Relaxed structures from a DFT study of a Si dangling bond (backed by three Si) near the interface of SiO2 on Si0.75Ge0.25(001) strained to Si

They can include metastable forms and reference structures, such as a clean host or a free molecule. Learned potentials proposed many of the starting structures, and made any amorphous part.

A reaction's end (Ge20H7O70Si113, net moment 1 μB), relaxed in r2SCAN:
210
Lattice="10.8886 0 0 0 10.8886 0 0.5327 0.1803 30.2467" pbc="T T T"
O 2.792 8.202 0.094
O 8.36 2.671 0.2
Si 4.434 4.129 0.623
Si 1.664 7.092 0.578
Si 7.881 7.312 0.608
Si 3.877 9.34 0.599
Si 1.322 1.306 0.725
Si 7.261 1.559 0.731
Si 9.508 3.696 0.804
Si 9.298 9.165 0.763
H 6.421 7.387 1.438
Si 2.811 5.407 1.825
Si 8.434 5.46 1.899
Si 2.837 0.053 1.971
Si 5.709 2.779 2.032
Si 0.167 8.215 1.992
Si 5.337 8.311 2.117
Si 8.289 10.845 2.071
Si 0.057 2.56 2.191
Si 4.234 1.419 3.309
Si 1.499 4.062 3.3
Si 4.093 6.761 3.337
Si 9.703 6.826 3.341
Si 7.016 4.183 3.356
Si 1.502 9.573 3.37
Si 6.861 9.556 3.408
Si 9.587 1.27 3.524
Si 2.878 2.763 4.693
Ge 0.133 5.412 4.734
Ge 5.531 5.449 4.728
Si 2.83 8.178 4.721
Si 8.29 8.168 4.691
Ge 5.508 0.031 4.781
Si 8.301 2.776 4.761
Ge 0.109 10.822 4.84
Ge 1.513 1.403 6.137
Si 4.184 4.082 6.146
Ge 6.932 6.843 6.139
Si 4.157 9.51 6.148
Ge 6.92 1.429 6.165
Si 9.656 4.068 6.164
Ge 1.488 6.833 6.157
Si 9.592 9.472 6.179
Si 11.008 2.734 7.544
Si 5.532 2.763 7.545
Si 2.857 5.448 7.532
Si 8.292 5.431 7.51
Si 5.538 8.199 7.527
Si 10.965 8.155 7.545
Si 2.833 10.881 7.524
Si 8.281 10.895 7.529
Si 4.171 1.386 8.867
Si 9.63 1.374 8.902
Si 1.504 4.072 8.887
Si 6.938 4.087 8.891
Si 4.192 6.834 8.9
Si 9.623 6.791 8.888
Si 1.463 9.517 8.878
Si 6.909 9.544 8.887
Si 8.277 8.168 10.221
Si 2.869 2.742 10.267
Si 8.29 2.748 10.281
Ge 5.561 5.442 10.282
Ge 10.991 5.404 10.264
Si 2.837 8.203 10.265
Ge 5.511 10.913 10.262
Ge 10.983 10.864 10.287
Si 9.584 9.477 11.639
Ge 1.52 1.375 11.674
Ge 6.879 1.42 11.693
Si 4.207 4.072 11.688
Si 9.644 4.065 11.698
Ge 1.501 6.795 11.665
Ge 6.959 6.836 11.694
Si 4.152 9.57 11.675
Si 11.026 2.721 13.043
Si 10.924 8.106 13
Si 5.54 8.241 12.994
Si 8.21 10.827 12.978
Si 2.899 5.436 13.061
Si 8.322 5.435 13.089
Si 2.846 10.907 13.128
Si 5.526 2.786 13.154
Si 9.592 1.29 14.243
Si 1.407 9.433 14.307
Si 1.543 4.061 14.402
Si 4.255 6.889 14.367
Si 6.866 9.533 14.424
Si 6.965 4.138 14.497
Si 9.635 6.804 14.492
Si 4.173 1.422 14.553
Si 10.886 10.756 15.577
Si 8.363 2.654 15.694
Si 2.793 8.162 15.693
Ge 11.078 5.415 15.811
Ge 5.76 5.745 15.837
Si 8.262 8.226 15.797
Si 3.017 2.979 15.937
Ge 5.566 10.922 15.903
O 1.065 0.9 16.274
Si 10.065 3.62 16.976
Si 7.288 1.167 17.147
Si 4.199 4.607 17.078
Si 1.805 6.578 17.112
Si 3.942 9.614 17.09
Si 9.41 9.764 17.091
Si 0.802 2.01 17.428
O 2.309 2.628 17.437
Ge 6.93 7.188 17.493
O 3.018 5.61 17.643
O 8.358 10.91 17.647
H 3.011 10.538 17.796
O 5.008 3.986 18.349
H 9.634 3.983 18.338
O 6.798 2.022 18.449
O 1.099 7.225 18.428
O 9.985 8.976 18.414
Si 5.328 8.569 18.605
O 11.197 1.201 18.741
Si 6.312 3.419 19.107
O 7.537 4.49 19.152
O 9.587 6.424 19.177
Si 10.626 7.681 19.16
Si 8.004 6.043 19.374
O 5.92 9.865 19.447
O 4.755 7.535 19.755
Si 10.92 1.241 20.328
O 5.841 3.124 20.608
O 9.33 1.181 20.692
O 11.039 8.143 20.654
O 0.67 2.614 20.859
Si 5.636 10.415 20.95
O 4.649 0.8 21.026
O 7.75 6.36 20.963
O 0.706 10.786 20.953
O 3.256 2.977 21.24
Si 4.562 7.673 21.363
Si 4.715 2.358 21.469
O 1.584 4.977 21.598
Si 10.941 9.45 21.601
O 7.042 10.892 21.56
O 3.036 7.276 21.716
Si 8.597 0.264 21.821
Si 1.772 3.358 21.769
O 4.934 9.202 21.774
O 9.362 9.727 21.864
O 5.518 6.672 22.19
Si 7.022 6.129 22.399
Si 2.321 6.075 22.531
O 7.019 4.565 22.846
O 5.219 2.551 22.999
O 0.807 9.173 22.994
O 8.736 0.996 23.247
O 1.488 2.84 23.27
O 3.461 5.238 23.321
O 1.321 6.687 23.636
O 7.694 6.988 23.601
Si 6.227 3.526 23.818
H 1.965 3.222 24.015
Si 0.667 8.067 24.159
O 10.012 7.785 24.458
Si 8.1 1.224 24.704
O 7.223 2.585 24.675
O 5.373 4.414 24.869
Si 3.931 5.131 24.855
Si 8.587 7.243 24.926
O 7.192 10.816 25.116
O 2.795 4.185 25.527
O 4.02 6.599 25.51
O 1.368 8.601 25.494
O 9.338 1.427 25.722
O 8.754 5.843 25.736
O 7.966 8.385 25.914
O 5.443 8.835 25.891
H 2.839 10.601 26.002
Si 6.875 9.574 26.116
O 0.785 2.688 26.326
Si 4.545 7.672 26.605
Si 2.163 9.452 26.613
Si 10.186 2.243 26.822
Si 2.04 3.58 26.819
O 9.398 3.618 27.159
Si 8.968 5.181 27.2
O 3.269 8.431 27.254
O 3.082 2.635 27.611
O 5.233 4.184 27.642
O 6.906 10.193 27.624
O 1.597 4.825 27.739
O 5.403 6.838 27.699
O 1.118 9.993 27.725
O 5.351 1.462 27.953
O 7.576 5.268 27.992
O 10.141 6.029 27.965
O 10.384 1.224 28.07
Si 4.553 2.84 28.249
Si 6.016 5.465 28.305
Si 6.137 0.248 28.7
Si 0.571 5.522 28.773
H 8.091 8.19 28.765
Si 11.085 10.821 28.761
O 7.644 7.621 29.403
O 9.984 9.811 29.41
O 1.366 6.724 29.508
O 5.099 10.208 29.529
O 7.217 0.942 29.673
O 4.452 3.124 29.841
O 10.975 4.391 29.814
O 5.776 5.393 29.917
O 1.061 0.397 30.036
H 2.386 2.504 30.065

A reaction's end (Ge20H7O70Si113, net moment 1 μB), relaxed in HSE06:
210
Lattice="10.8886 0 0 0 10.8886 0 0.5327 0.1803 30.2467" pbc="T T T"
O 2.826 8.191 0.14
O 8.336 2.701 0.23
Si 4.42 4.133 0.65
Si 1.681 7.091 0.607
Si 1.274 1.255 0.716
Si 3.918 9.322 0.655
Si 7.259 1.574 0.771
Si 9.457 3.748 0.841
Si 9.236 9.162 0.861
Si 7.564 7.507 1.019
Si 2.841 5.428 1.859
Si 8.353 5.512 1.949
Si 2.82 0.041 1.978
Si 0.145 8.191 2.003
Si 5.566 8.238 1.975
Si 5.694 2.778 2.051
Si 8.302 10.887 2.128
Si 0.068 2.599 2.178
Si 4.216 1.418 3.317
Si 1.525 4.068 3.309
Si 4.216 6.788 3.276
Si 7.019 4.161 3.388
Si 9.69 6.821 3.368
Si 1.5 9.552 3.369
Si 6.875 9.56 3.42
Si 9.63 1.301 3.541
Si 2.888 2.767 4.702
Ge 0.153 5.412 4.737
Ge 5.555 5.455 4.742
Si 2.895 8.179 4.669
Si 8.306 8.192 4.7
Ge 5.513 0.042 4.779
Si 8.326 2.779 4.779
Ge 0.134 10.821 4.847
Ge 1.533 1.405 6.146
Si 4.202 4.086 6.148
Ge 1.544 6.836 6.121
Ge 6.961 6.853 6.147
Si 4.172 9.515 6.142
Ge 6.939 1.427 6.166
Si 9.679 4.074 6.175
Si 9.612 9.477 6.189
Si 0.135 2.735 7.547
Si 5.558 2.769 7.54
Si 8.319 5.438 7.512
Si 2.879 5.453 7.528
Si 5.554 8.205 7.521
Si 11.014 8.158 7.519
Si 2.857 10.881 7.524
Si 8.3 10.898 7.531
Si 4.196 1.391 8.858
Si 9.644 1.38 8.9
Si 1.525 4.076 8.88
Si 6.962 4.092 8.885
Si 4.21 6.841 8.894
Si 9.661 6.801 8.869
Si 1.487 9.519 8.87
Si 6.928 9.545 8.88
Si 8.305 8.172 10.202
Si 2.892 2.747 10.253
Si 8.307 2.753 10.276
Ge 5.581 5.448 10.271
Ge 11.014 5.412 10.256
Si 2.856 8.208 10.259
Ge 5.535 10.919 10.255
Ge 11.001 10.865 10.275
Si 9.603 9.48 11.629
Ge 1.541 1.377 11.658
Ge 6.899 1.424 11.692
Si 4.226 4.075 11.674
Si 9.662 4.072 11.685
Ge 1.52 6.801 11.662
Ge 6.983 6.842 11.678
Si 4.169 9.576 11.664
Si 11.044 2.726 13.022
Si 2.921 5.437 13.049
Si 10.94 8.116 12.993
Si 5.558 8.245 12.975
Si 8.233 10.826 12.97
Si 5.538 2.79 13.144
Si 8.34 5.438 13.074
Si 2.864 10.911 13.116
Si 9.618 1.296 14.226
Si 4.272 6.895 14.35
Si 1.425 9.443 14.299
Si 1.56 4.061 14.379
Si 6.88 9.533 14.406
Si 4.184 1.426 14.542
Si 6.98 4.143 14.477
Si 9.645 6.81 14.474
Si 10.897 10.759 15.567
Si 8.378 2.656 15.664
Si 2.811 8.164 15.679
Ge 11.095 5.418 15.778
Ge 5.774 5.749 15.819
Si 8.26 8.218 15.782
Si 3.018 2.978 15.921
Ge 5.581 10.921 15.883
O 1.06 0.877 16.317
Si 10.073 3.629 16.939
Si 7.304 1.173 17.119
Si 4.206 4.607 17.052
Si 1.816 6.577 17.091
Si 3.962 9.613 17.077
Si 9.409 9.758 17.059
Si 0.802 2.022 17.43
O 2.308 2.636 17.418
Ge 6.934 7.183 17.49
O 3.029 5.611 17.619
O 8.371 10.914 17.616
H 3.032 10.538 17.78
O 5.026 3.99 18.317
H 9.63 4.013 18.291
O 6.814 2.033 18.417
O 1.097 7.216 18.404
O 9.992 8.968 18.375
Si 5.335 8.571 18.606
O 11.195 1.269 18.773
Si 6.322 3.421 19.08
O 7.547 4.489 19.146
Si 10.634 7.687 19.136
O 9.591 6.436 19.188
Si 8.013 6.039 19.374
O 5.926 9.865 19.448
O 4.76 7.55 19.767
Si 10.917 1.278 20.355
O 5.836 3.124 20.577
O 11.058 8.172 20.62
O 9.33 1.217 20.729
O 0.664 2.638 20.914
Si 5.633 10.43 20.938
O 4.641 0.809 20.998
O 7.756 6.337 20.966
O 0.694 10.812 20.96
O 3.256 2.995 21.237
Si 4.713 2.363 21.44
Si 4.576 7.695 21.372
Si 10.928 9.464 21.577
O 7.033 10.918 21.553
O 1.599 4.989 21.662
O 3.057 7.284 21.737
Si 8.589 0.265 21.82
Si 1.786 3.369 21.802
O 4.931 9.227 21.776
O 9.344 9.724 21.811
O 5.548 6.72 22.208
Si 7.037 6.137 22.405
Si 2.337 6.103 22.569
O 6.986 4.581 22.87
O 5.22 2.544 22.969
O 0.758 9.188 22.988
O 8.736 0.931 23.277
O 1.54 2.83 23.301
O 3.476 5.289 23.378
O 7.749 6.976 23.599
O 1.337 6.734 23.662
Si 6.207 3.51 23.811
H 1.976 3.248 24.047
Si 0.67 8.108 24.177
O 10.035 7.799 24.542
O 7.217 2.568 24.646
Si 8.087 1.211 24.715
O 5.337 4.34 24.892
Si 3.924 5.104 24.904
Si 8.599 7.241 24.947
O 7.163 10.824 25.16
O 2.745 4.189 25.546
O 1.405 8.683 25.478
O 4.07 6.535 25.624
O 9.312 1.435 25.74
O 8.748 5.844 25.765
O 7.938 8.383 25.911
O 5.423 8.832 25.96
Si 6.86 9.575 26.143
H 2.842 10.636 26.189
O 0.76 2.664 26.394
Si 4.543 7.66 26.676
Si 2.144 9.448 26.69
Si 2.022 3.562 26.848
Si 10.154 2.219 26.864
O 9.374 3.606 27.197
Si 8.979 5.18 27.224
O 3.241 8.39 27.296
O 3.1 2.622 27.591
O 5.246 4.17 27.647
O 6.901 10.176 27.663
O 1.602 4.789 27.795
O 5.452 6.875 27.796
O 1.053 9.912 27.795
O 5.357 1.465 28.006
O 7.589 5.313 28.027
O 10.167 6.024 27.96
O 10.327 1.153 28.081
Si 4.543 2.837 28.272
Si 6.019 5.428 28.325
Si 6.143 0.252 28.745
Si 0.579 5.525 28.805
Si 10.997 10.748 28.808
H 6.924 7.967 28.986
H 8.424 8.485 28.98
O 7.812 7.814 29.349
O 9.886 9.724 29.449
O 1.394 6.716 29.527
O 5.12 10.183 29.554
O 7.226 0.935 29.712
O 4.398 3.164 29.846
O 10.932 4.437 29.855
O 5.789 5.375 29.929
H 2.359 2.352 29.966
O 0.925 0.337 30.108

A reaction's end (Ge20H7O70Si113, net moment 1 μB), relaxed in HSE06:
210
Lattice="10.8886 0 0 0 10.8886 0 0.5327 0.1803 30.2467" pbc="T T T"
O 2.796 8.198 0.123
O 8.35 2.68 0.23
Si 4.438 4.133 0.631
Si 1.67 7.086 0.599
Si 3.877 9.336 0.626
Si 1.323 1.301 0.737
Si 7.905 7.337 0.665
Si 7.259 1.562 0.751
Si 9.495 3.707 0.829
Si 9.319 9.178 0.783
H 6.266 7.284 1.365
Si 2.822 5.409 1.846
Si 8.427 5.473 1.933
Si 2.825 0.045 1.992
Si 5.703 2.777 2.043
Si 0.17 8.206 2.01
Si 5.358 8.271 2.111
Si 8.3 10.852 2.082
Si 0.055 2.559 2.199
Si 4.233 1.411 3.317
Si 1.508 4.052 3.306
Si 7.008 4.182 3.37
Si 4.088 6.763 3.363
Si 9.708 6.823 3.361
Si 6.886 9.525 3.39
Si 1.499 9.564 3.39
Si 9.587 1.275 3.538
Si 2.882 2.755 4.702
Ge 0.141 5.403 4.739
Ge 5.528 5.449 4.743
Si 2.825 8.176 4.742
Si 8.3 8.162 4.704
Si 8.297 2.776 4.77
Ge 5.517 10.896 4.764
Ge 0.106 10.821 4.851
Ge 1.514 1.4 6.144
Ge 6.935 6.841 6.148
Ge 6.918 1.414 6.159
Si 4.183 4.076 6.153
Si 9.657 4.065 6.168
Ge 1.487 6.822 6.167
Si 4.162 9.508 6.152
Si 9.591 9.47 6.191
Si 11.007 2.731 7.547
Si 5.534 2.752 7.541
Si 2.859 5.442 7.539
Si 8.296 5.427 7.512
Si 5.539 8.197 7.532
Si 10.966 8.151 7.548
Si 2.838 10.877 7.526
Si 8.28 10.892 7.532
Si 4.171 1.384 8.865
Si 9.629 1.373 8.9
Si 1.504 4.068 8.887
Si 6.941 4.078 8.884
Si 4.192 6.831 8.901
Si 9.623 6.788 8.888
Si 1.466 9.512 8.874
Si 6.91 9.541 8.888
Si 8.276 8.165 10.216
Si 2.87 2.739 10.261
Si 8.289 2.745 10.277
Ge 5.563 5.436 10.273
Ge 10.992 5.404 10.261
Si 2.836 8.2 10.262
Ge 5.512 10.912 10.259
Ge 10.984 10.86 10.278
Si 9.584 9.474 11.63
Ge 1.521 1.369 11.665
Ge 6.88 1.418 11.692
Si 4.207 4.068 11.677
Si 9.641 4.063 11.689
Ge 1.501 6.794 11.664
Ge 6.958 6.832 11.686
Si 4.148 9.568 11.667
Si 11.024 2.718 13.027
Si 10.922 8.109 12.993
Si 5.535 8.237 12.98
Si 8.212 10.82 12.969
Si 5.52 2.784 13.146
Si 2.902 5.431 13.05
Si 8.321 5.431 13.077
Si 2.845 10.903 13.119
Si 9.596 1.288 14.226
Si 1.407 9.434 14.3
Si 1.541 4.055 14.38
Si 4.253 6.887 14.353
Si 6.861 9.527 14.406
Si 4.168 1.419 14.541
Si 6.961 4.137 14.48
Si 9.628 6.804 14.475
Si 10.881 10.755 15.564
Si 8.36 2.65 15.664
Si 2.794 8.158 15.68
Ge 11.078 5.413 15.779
Ge 5.759 5.745 15.822
Si 8.246 8.216 15.779
Si 3.004 2.974 15.919
Ge 5.564 10.916 15.884
O 1.048 0.883 16.293
Si 10.058 3.623 16.939
Si 7.288 1.168 17.12
Si 4.192 4.601 17.054
Si 1.801 6.571 17.09
Si 3.945 9.609 17.076
Si 9.395 9.756 17.059
Si 0.789 2.017 17.419
O 2.296 2.63 17.414
Ge 6.923 7.182 17.488
O 3.012 5.604 17.617
O 8.354 10.908 17.613
H 3.013 10.534 17.775
O 5.01 3.984 18.318
H 9.614 4.003 18.291
O 6.8 2.03 18.415
O 1.085 7.214 18.399
O 9.977 8.961 18.37
Si 5.323 8.569 18.602
O 11.18 1.249 18.75
Si 6.307 3.417 19.083
O 7.53 4.488 19.142
Si 10.62 7.68 19.133
O 9.58 6.427 19.173
Si 8.002 6.036 19.371
O 5.909 9.866 19.441
O 4.754 7.542 19.756
Si 10.911 1.265 20.336
O 5.824 3.116 20.578
O 11.041 8.165 20.614
O 9.326 1.202 20.711
O 0.662 2.627 20.884
Si 5.631 10.418 20.941
O 0.697 10.802 20.936
O 4.644 0.799 21.017
O 7.752 6.344 20.959
O 3.249 2.974 21.242
Si 4.569 7.68 21.363
Si 4.709 2.355 21.453
O 7.039 10.894 21.543
O 1.591 4.98 21.618
Si 10.934 9.461 21.57
O 3.049 7.273 21.718
Si 8.59 0.263 21.817
Si 1.774 3.362 21.784
O 4.932 9.209 21.77
O 9.357 9.729 21.829
O 5.537 6.694 22.191
Si 7.032 6.132 22.399
Si 2.326 6.085 22.54
O 7.003 4.572 22.85
O 5.223 2.55 22.976
O 0.792 9.181 22.964
O 8.725 0.96 23.257
O 1.501 2.841 23.283
O 3.46 5.256 23.339
O 1.321 6.711 23.629
O 7.723 6.98 23.596
Si 6.218 3.52 23.809
H 1.96 3.236 24.029
Si 0.669 8.093 24.145
O 10.022 7.809 24.472
Si 8.095 1.223 24.708
O 7.219 2.579 24.653
O 5.353 4.382 24.869
Si 3.93 5.129 24.868
Si 8.6 7.255 24.928
O 7.185 10.829 25.151
O 2.779 4.206 25.543
O 4.048 6.59 25.525
O 1.388 8.649 25.458
O 9.338 1.449 25.713
O 8.776 5.864 25.746
O 7.962 8.396 25.902
O 5.444 8.835 25.925
H 2.866 10.618 26.036
Si 6.874 9.579 26.137
O 0.788 2.693 26.344
Si 4.546 7.667 26.624
Si 2.169 9.463 26.611
Si 10.183 2.251 26.822
Si 2.042 3.583 26.834
O 9.398 3.627 27.159
Si 8.98 5.193 27.205
O 3.255 8.42 27.248
O 3.1 2.644 27.607
O 6.902 10.19 27.648
O 5.265 4.174 27.655
O 5.391 6.832 27.726
O 1.109 9.991 27.714
O 1.599 4.808 27.775
O 5.349 1.458 27.987
O 7.587 5.296 27.989
O 10.157 6.026 27.974
O 10.373 1.215 28.057
Si 4.562 2.844 28.261
Si 6.027 5.464 28.317
Si 6.138 0.245 28.727
Si 0.574 5.519 28.797
H 8.1 8.221 28.836
Si 11.089 10.825 28.754
O 10.005 9.819 29.432
O 1.381 6.71 29.532
O 7.667 7.632 29.461
O 5.108 10.207 29.565
O 7.216 0.941 29.697
O 4.441 3.144 29.846
O 10.961 4.406 29.845
O 5.792 5.382 29.926
O 1.081 0.42 30.007
H 2.425 2.507 30.113
